Relaxed structures from a DFT study of the aqueous cleavage of the Si-F bond of Si(OH)3-F by water (helped by NH3); 3 further explicit waters

They can include metastable forms and fragments. Learned potentials proposed many of the starting structures.

The reactants' complex (1 F, 14 H, 1 N, 7 O and 1 Si atoms, singlet), relaxed in B3LYP-D4 in a continuum of water:
24
pbc="F F F"
O -1.473 1.896 0.648
Si -1.944 0.402 1.162
O -0.769 -0.5 1.717
O -2.874 -0.328 0.011
F -3.038 0.758 2.31
O 2.406 0.327 -0.211
N 0.546 -1.912 -0.144
O 1.515 0.659 2.31
O -1.194 -0.714 -2.151
O 0.283 1.488 -1.443
H -0.815 1.879 -0.088
H 0.534 2.22 -2.025
H -2.398 -0.533 -0.828
H 2.209 0.489 0.753
H 0.006 -1.434 0.65
H -1.498 -0.778 -3.068
H -0.019 -1.835 -1.005
H 1.426 -1.389 -0.284
H 0.622 0.218 2.141
H 1.949 0.115 2.983
H 0.743 -2.893 0.068
H -0.664 0.118 -2.091
H 1.128 1.134 -1.061
H 3.32 0.613 -0.355

The products' complex (1 F, 14 H, 1 N, 7 O and 1 Si atoms, singlet), relaxed in B3LYP-D4 in a continuum of water:
24
pbc="F F F"
O -1.196 -0.658 1.68
Si -1.847 -0.873 0.196
O -1.173 -2.132 -0.602
O -1.701 0.479 -0.713
F 1.598 2.025 0.304
O 1.547 -1.893 -0.591
N 0.985 0.652 -1.875
O 1.467 -0.203 1.551
O -0.891 2.726 0.446
O -3.449 -1.178 0.361
H -0.218 -0.488 1.725
H -0.184 -2.153 -0.643
H 0.087 2.513 0.458
H 2.142 -2.657 -0.56
H 1.682 -1.398 0.255
H 1.315 1.27 -1.079
H -0.046 0.603 -1.822
H 1.36 -0.3 -1.727
H 1.578 0.703 1.126
H 2.021 -0.21 2.346
H 1.285 1.018 -2.783
H -1.15 2.803 1.377
H -3.721 -1.989 0.816
H -1.49 1.338 -0.245

An intermediate (1 F, 14 H, 1 N, 7 O and 1 Si atoms, singlet), relaxed in B3LYP-D4 in a continuum of water:
24
pbc="F F F"
O 0.493 -1.575 0.69
Si 1.752 -0.446 0.692
O 3.159 -0.686 -0.198
O 1.618 0.944 1.652
F 2.475 -1.291 2.054
O -0.806 2.209 1.68
N -1.974 -0.19 0.639
O -2.713 -0.152 -2.112
O 0.964 0.345 -0.642
O -0.178 -0.962 -2.668
H 0.583 -2.248 1.379
H 3.858 -1.127 0.307
H 1.989 0.838 2.54
H 0.105 1.821 1.664
H -2.711 -0.57 1.24
H -1.137 -0.813 0.662
H -1.681 0.748 0.989
H -2.321 -0.117 -0.344
H -1.808 -0.416 -2.422
H -2.855 0.736 -2.473
H 0.303 -0.484 -1.935
H 1.428 1.13 -0.963
H 0.231 -0.65 -3.489
H -0.774 2.953 1.06

An intermediate (1 F, 14 H, 1 N, 7 O and 1 Si atoms, singlet), relaxed in B3LYP-D4 in a continuum of water:
24
pbc="F F F"
O -1.139 0.309 -1.476
Si -0.335 1.547 -0.718
O 1.07 2.168 -1.383
O -0.913 2.075 0.776
F -1.298 2.709 -1.54
O -2.176 0.36 2.53
N 2.531 -0.845 -1.134
O -0.712 -2.358 -0.798
O -0.354 -1.481 1.803
O 0.783 0.416 0.215
H -0.9 -0.617 -1.245
H 0.906 2.873 -2.025
H -1.549 2.801 0.689
H -1.769 1.006 1.903
H -3.066 0.194 2.181
H 3.425 -0.349 -1.173
H 2.221 -0.984 -2.1
H 2.716 -1.772 -0.741
H 0.121 -2.724 -1.133
H -0.556 -2.209 0.161
H 0.152 -1.828 2.553
H -1.082 -0.921 2.183
H 0.381 -0.24 0.841
H 1.544 -0.128 -0.371
